Relaxed structures from a DFT study of these cases:
- the reaction Cu(dmae)* + Cl* + Hdmae(g) → Cu(dmae)2* + HCl(g) (dmae = 2-dimethylaminoethoxide) at a top Cu atom (originally bonded to 4 Cl) on CuCl2(001)
- a top Cu atom (originally bonded to 4 Cl) carrying 2 dmae (the surface has 2 Cl fewer; dmae = 2-dimethylaminoethoxide) on CuCl2(001)
- a top Cu atom (originally bonded to 4 Cl) carrying 1 dmae (the surface has 1 Cl fewer; dmae = 2-dimethylaminoethoxide) on CuCl2(001)
- the etch reaction CuCl2(s) + 2 Hdmae(g) → Cu(dmae)2(g) + 2 HCl(g) (dmae = 2-dimethylaminoethoxide) of bulk CuCl2 (C2/m)
- the reaction Cu* + 2 Cl* + 2 Hdmae(g) → Cu vacancy + Cu(dmae)2(g) + 2 HCl(g) (dmae = 2-dimethylaminoethoxide) at a top Cu atom (originally bonded to 4 Cl) on CuCl2(001)
- the reaction Cu(dmae)2* → Cu vacancy + Cu(dmae)2(g) (dmae = 2-dimethylaminoethoxide) at a top Cu atom (originally bonded to 4 Cl) on CuCl2(001)
- the reaction Cu* + 2 Cl* → Cu vacancy + CuCl2(g) at a top Cu atom (originally bonded to 4 Cl) on CuCl2(001)

They can include metastable forms and reference structures, such as a clean host or a free molecule. Learned potentials proposed many of the starting structures, and made any amorphous part.

A slab (C8Cl58Cu30H20N2O2, net moment 30 μB), relaxed in r2SCAN+rVV10 with the first 30 atoms held:
120
Lattice="13.0369 0 0 -2.5868 12.7777 0 0 0 27.5" pbc="T T F"
Cl 9.778 0.508 6
Cl 6.129 1.36 6
Cl 2.48 2.212 6.001
Cl 11.868 3.064 6
Cl 8.219 3.916 6
Cl 4.57 4.767 6.001
Cl 0.921 5.619 6
Cl 10.309 6.471 6
Cl 6.66 7.323 6.001
Cl 3.011 8.175 6
Cl -0.638 9.027 6
Cl 8.75 9.879 6
Cl 5.101 10.73 6
Cl 1.452 11.582 6
Cl -2.197 12.434 6.001
Cu 4.473 0.582 7.36
Cu 0.824 1.434 7.36
Cu 10.212 2.286 7.36
Cu 6.563 3.138 7.36
Cu 2.914 3.989 7.36
Cu -0.735 4.841 7.36
Cu 8.653 5.693 7.36
Cu 5.004 6.545 7.36
Cu 1.355 7.397 7.36
Cu 10.743 8.249 7.36
Cu 7.094 9.1 7.36
Cu 3.445 9.952 7.36
Cu -0.204 10.804 7.36
Cu 9.184 11.656 7.36
Cu 5.535 12.508 7.36
Cl 12.206 0.654 8.721
Cl 8.556 1.507 8.719
Cl 4.906 2.36 8.718
Cl 1.262 3.209 8.722
Cl 10.647 4.062 8.719
Cl 6.996 4.916 8.717
Cl 3.35 5.766 8.719
Cl -0.299 6.618 8.72
Cl 9.087 7.47 8.718
Cl 5.438 8.323 8.718
Cl 1.79 9.174 8.72
Cl -1.861 10.027 8.718
Cl 7.529 10.877 8.719
Cl 3.879 11.729 8.72
Cl 0.229 12.583 8.717
Cl 4.844 0.267 11.737
Cl 10.599 1.968 11.743
Cl 6.931 2.813 11.726
Cl -0.341 4.515 11.738
Cl 9.049 5.34 11.719
Cl 1.778 7.069 11.736
Cl 11.137 7.934 11.705
Cl 3.878 9.597 11.748
Cl 0.183 10.508 11.72
Cl 5.914 12.192 11.724
Cl 1.205 1.105 11.786
Cl 3.326 3.735 11.812
Cl 5.45 6.247 11.763
Cl 7.48 8.735 11.77
Cl 9.504 11.319 11.819
Cu 9.439 7.168 13.02
Cu -1.508 9.742 13.036
Cu 12.541 0.348 13.128
Cu 8.956 1.173 13.1
Cu 5.228 2.082 13.053
Cu 1.635 2.948 13.124
Cu 11.039 3.745 13.105
Cu 7.371 4.594 13.066
Cu 3.755 5.622 13.107
Cu 0.104 6.283 13.092
Cu 2.198 8.85 13.073
Cu 4.272 11.41 13.063
Cu 0.539 12.32 13.051
Cu 5.78 8.034 13.161
Cu 7.841 10.458 13.206
O 4.261 7.217 14.182
O 6.321 9.671 14.153
Cl 0.503 8.115 14.394
Cl 9.873 8.945 14.399
Cl 7.289 0.388 14.455
Cl 3.623 1.271 14.463
Cl -0.038 2.135 14.485
Cl 9.382 2.952 14.463
Cl 5.766 3.781 14.479
Cl 2.078 4.784 14.463
Cl 11.478 5.528 14.464
Cl 7.857 6.33 14.466
Cl 2.653 10.603 14.457
Cl -1.054 11.48 14.457
Cl 8.261 12.329 14.479
C 6.015 9.95 15.515
C 4.569 6.919 15.551
H 4.673 5.839 15.676
H 4.987 9.621 15.69
H 6.015 11.035 15.65
H 5.547 7.339 15.782
H 7.248 8.319 16.169
H 3.124 8.388 16.152
C 6.924 9.29 16.549
C 3.557 7.468 16.552
N 2.475 6.568 16.891
N 8.118 10.036 16.899
H 3.639 4.819 17.025
H 1.087 8.122 17.036
H 9.277 8.301 17.064
H 7.147 11.894 17.086
H 4.119 7.746 17.468
H 6.317 9.098 17.459
C 2.894 5.372 17.595
C 1.39 7.231 17.582
C 9.071 9.214 17.622
C 7.845 11.26 17.628
H 2.033 4.719 17.736
H 0.535 6.557 17.652
H 10.005 9.762 17.749
H 8.772 11.818 17.758
H 3.317 5.617 18.585
H 1.681 7.529 18.605
H 8.691 8.939 18.622
H 7.421 11.044 18.625

A slab (C8Cl58Cu30H20N2O2, net moment 30 μB), relaxed in r2SCAN+rVV10 with the first 30 atoms held:
120
Lattice="13.0369 0 0 -2.5868 12.7777 0 0 0 27.5" pbc="T T F"
Cl 9.778 0.508 6
Cl 6.129 1.36 6
Cl 2.48 2.212 6.001
Cl 11.868 3.064 6
Cl 8.219 3.916 6
Cl 4.57 4.767 6.001
Cl 0.921 5.619 6
Cl 10.309 6.471 6
Cl 6.66 7.323 6.001
Cl 3.011 8.175 6
Cl -0.638 9.027 6
Cl 8.75 9.879 6
Cl 5.101 10.73 6
Cl 1.452 11.582 6
Cl -2.197 12.434 6.001
Cu 4.473 0.582 7.36
Cu 0.824 1.434 7.36
Cu 10.212 2.286 7.36
Cu 6.563 3.138 7.36
Cu 2.914 3.989 7.36
Cu -0.735 4.841 7.36
Cu 8.653 5.693 7.36
Cu 5.004 6.545 7.36
Cu 1.355 7.397 7.36
Cu 10.743 8.249 7.36
Cu 7.094 9.1 7.36
Cu 3.445 9.952 7.36
Cu -0.204 10.804 7.36
Cu 9.184 11.656 7.36
Cu 5.535 12.508 7.36
Cl 12.207 0.655 8.722
Cl 8.558 1.507 8.72
Cl 4.906 2.361 8.719
Cl 1.261 3.21 8.722
Cl 10.648 4.062 8.72
Cl 6.998 4.915 8.717
Cl 3.348 5.766 8.719
Cl -0.302 6.619 8.718
Cl 9.086 7.471 8.717
Cl 5.435 8.325 8.715
Cl 1.787 9.176 8.718
Cl -1.863 10.028 8.717
Cl 7.528 10.878 8.719
Cl 3.877 11.732 8.718
Cl 0.228 12.584 8.718
Cl 4.858 0.256 11.734
Cl 6.972 2.806 11.739
Cl 9.073 5.355 11.731
Cl 5.45 6.208 11.736
Cl 1.749 7.064 11.704
Cl 11.15 7.935 11.72
Cl 7.502 8.713 11.714
Cl 3.879 9.618 11.714
Cl 0.182 10.504 11.734
Cl 5.956 12.161 11.746
Cl 1.207 1.13 11.817
Cl 10.626 1.948 11.764
Cl 3.302 3.722 11.828
Cl -0.328 4.501 11.757
Cl 9.533 11.325 11.804
Cu 2.212 8.827 13.05
Cu 8.946 1.193 13.095
Cu 5.282 2.046 13.078
Cu 11.04 3.737 13.112
Cu 7.376 4.623 13.055
Cu 3.773 5.581 13.126
Cu 0.083 6.308 13.07
Cu 9.467 7.167 13.057
Cu 5.783 8.044 13.081
Cu -1.499 9.741 13.058
Cu 7.76 10.503 13.065
Cu 4.305 11.38 13.086
Cu 0.582 12.308 13.071
Cu 12.561 0.315 13.166
Cu 1.656 2.929 13.175
O 4.208 7.262 14.035
O 6.277 9.684 14.097
Cl 7.273 0.402 14.435
Cl 0.534 8.091 14.421
Cl 2.665 10.579 14.444
Cl 3.644 1.267 14.477
Cl -0.011 2.115 14.517
Cl 9.389 2.956 14.477
Cl 5.761 3.811 14.452
Cl 2.116 4.761 14.517
Cl 11.488 5.522 14.46
Cl 7.843 6.37 14.46
Cl 9.959 8.9 14.465
Cl -1.036 11.484 14.464
Cl 8.276 12.265 14.503
C 3.913 7.44 15.413
C 6.611 9.476 15.471
H 2.836 7.307 15.559
H 7.693 9.549 15.609
H 4.143 8.473 15.685
H 6.33 8.465 15.77
H 4.421 5.455 16.101
H 6.185 11.496 16.119
H 5.743 6.612 16.203
C 4.667 6.499 16.346
H 4.831 10.377 16.277
C 5.912 10.467 16.396
H 2.314 6.31 17.484
H 8.301 10.594 17.466
N 4.333 6.807 17.725
N 6.274 10.166 17.768
C 3.131 6.144 18.187
C 7.507 10.803 18.183
H 3.276 5.055 18.285
H 6.255 7.348 18.32
H 7.399 11.899 18.257
H 4.341 9.732 18.413
C 5.446 6.689 18.641
H 5.832 5.657 18.7
C 5.192 10.345 18.713
H 4.863 11.396 18.782
H 2.838 6.543 19.158
H 7.813 10.419 19.157
H 5.127 6.99 19.64
H 5.519 10.026 19.704

A molecule (C8CuH20N2O2, net moment 1 μB), relaxed in r2SCAN+rVV10:
33
C8CuH20N2O2
Cu -0.046 0.063 -0.053
O 0.403 -0.952 -1.556
C 1.695 -0.705 -1.995
C 2.062 0.754 -1.74
N 1.696 1.098 -0.349
C 2.661 0.569 0.622
C 1.536 2.541 -0.154
H 1.792 -0.896 -3.075
H 2.437 -1.362 -1.503
H 1.452 1.385 -2.391
H 3.123 0.974 -1.928
H 2.771 -0.505 0.485
H 2.283 0.765 1.625
H 3.641 1.047 0.494
H 2.491 3.063 -0.305
H 0.805 2.921 -0.866
H 1.166 2.716 0.854
O -0.449 1.014 1.504
C -1.527 0.475 2.189
C -2.527 -0.119 1.203
N -1.794 -0.964 0.235
C -1.421 -2.262 0.809
C -2.541 -1.168 -1.007
H -2.048 1.245 2.781
H -1.216 -0.304 2.912
H -2.977 0.696 0.631
H -3.329 -0.693 1.69
H -2.316 -2.857 1.036
H -0.856 -2.111 1.728
H -0.799 -2.791 0.09
H -3.464 -1.733 -0.819
H -2.797 -0.2 -1.436
H -1.906 -1.703 -1.71
